Relaxed structures: P-1 Fe3Al2Si3(001) on R-3 ZnPdF6(12-32)

2 cells of Fe3Al2Si3(001) on 1 of ZnPdF6(12-32), with [110] along [2-201]; the film is strained by +4.6% and +2.6% in the plane and −1.8% along its normal. The learned potential PET-MAD placed the film on the substrate, for up to three pairs of terminations. DFT then relaxed up to 6 Å on each side of the interface, with the rest of the substrate held and the rest of the film rigid, and the same atoms of each slab alone.

The strained slab of P-1 Fe3Al2Si3(001) alone (32 Al, 48 Fe and 48 Si atoms), relaxed in r2SCAN+rVV10:
128
Lattice="7.2283 0 0 2.5923 8.3181 0 0 0 40.32" pbc="T T F"
Al 6.347 0.175 6.909
Al 4.029 4.334 6.909
Fe 5.068 2.193 7.28
Fe 2.75 6.352 7.28
Si 7.345 2.301 7.667
Si 5.027 6.46 7.667
Fe 1.355 0.107 8.36
Fe 6.265 4.266 8.36
Al 4.021 0.434 8.504
Al 1.703 4.593 8.503
Si 4.342 3.208 9.168
Si 9.253 7.367 9.168
Fe 6.278 1.673 9.631
Fe 3.959 5.832 9.631
Si 1.565 1.681 9.914
Si 6.475 5.84 9.914
Si 7.334 3.574 10.325
Si 5.016 7.733 10.325
Fe 2.585 3.568 10.694
Fe 7.496 7.727 10.694
Si 4.573 1.88 11.201
Si 2.255 6.039 11.201
Al 7.087 0.666 11.659
Al 4.769 4.825 11.659
Fe 2.587 0.953 11.921
Fe 7.497 5.112 11.921
Si 1.649 3.036 12.73
Si 6.559 7.195 12.73
Fe 3.987 2.935 13.106
Al 6.403 3.247 13.145
Fe 8.897 7.094 13.106
Al 4.085 7.406 13.145
Al 5.345 0.983 13.823
Al 3.027 5.142 13.823
Fe 0.54 1.301 13.856
Fe 5.45 5.46 13.856
Si 2.87 1.204 14.235
Si 7.78 5.363 14.235
Fe 1.91 3.294 15.039
Fe 6.82 7.453 15.039
Al 4.676 3.569 15.298
Al 9.586 7.728 15.298
Si 7.166 2.329 15.801
Si 4.848 6.488 15.801
Fe 1.903 0.692 16.267
Fe 6.814 4.851 16.267
Si 4.377 0.681 16.632
Si 2.059 4.84 16.632
Si 2.947 2.599 17.011
Si 7.858 6.758 17.011
Fe 5.42 2.585 17.38
Fe 3.102 6.744 17.38
Si 7.389 0.938 17.844
Si 5.071 5.097 17.844
Al 7.567 3.861 18.345
Al 5.249 8.021 18.345
Fe 3.097 4.138 18.607
Fe 8.007 8.297 18.607
Si 4.457 2.07 19.408
Si 2.139 6.229 19.408
Fe 6.794 1.968 19.784
Al 1.982 2.281 19.823
Fe 4.476 6.128 19.784
Al 6.892 6.44 19.823
Al 0.924 0.016 20.501
Fe 3.347 0.335 20.534
Al 5.835 4.175 20.501
Fe 8.258 4.494 20.534
Si 5.678 0.238 20.913
Si 3.36 4.397 20.913
Fe 4.717 2.328 21.717
Fe 2.399 6.487 21.717
Al 7.484 2.603 21.976
Al 5.166 6.762 21.976
Si 2.745 1.363 22.479
Si 7.655 5.522 22.479
Fe 2.393 3.885 22.945
Fe 7.303 8.044 22.945
Si 4.867 3.874 23.31
Si 2.549 8.033 23.31
Si 5.755 1.633 23.689
Si 3.437 5.792 23.689
Fe 0.999 1.619 24.058
Fe 5.909 5.778 24.058
Si 7.878 4.131 24.522
Si 5.56 8.29 24.522
Al 3.147 2.895 25.023
Al 8.057 7.054 25.023
Fe 5.904 3.172 25.285
Fe 3.587 7.331 25.285
Si 7.264 1.104 26.086
Si 4.946 5.263 26.086
Fe 2.374 1.002 26.462
Al 4.79 1.315 26.501
Fe 7.284 5.161 26.462
Al 2.472 5.474 26.501
Al 1.414 3.209 27.179
Fe 3.837 3.528 27.212
Al 6.324 7.368 27.179
Fe 8.747 7.687 27.212
Si 6.167 3.431 27.591
Si 3.849 7.59 27.591
Fe 7.551 1.35 28.399
Fe 5.233 5.509 28.399
Al 3.052 1.639 28.66
Al 7.962 5.798 28.66
Si 5.55 0.425 29.109
Si 3.232 4.584 29.109
Fe 5.243 2.89 29.621
Fe 2.925 7.05 29.621
Si 7.743 2.884 29.985
Si 5.425 7.043 29.985
Si 1.352 0.612 30.414
Si 6.263 4.771 30.414
Fe 3.871 0.643 30.674
Fe 1.554 4.802 30.674
Si 3.508 3.253 31.151
Si 8.418 7.413 31.151
Al 6.224 1.799 31.858
Fe 1.549 2.194 31.943
Al 3.906 5.958 31.858
Fe 6.46 6.353 31.943
Si 7.723 4.158 32.676
Si 5.405 8.317 32.676
Fe 5.089 0.079 33.019
Fe 2.771 4.238 33.019
Al 3.888 2.125 33.391
Al 8.798 6.284 33.391
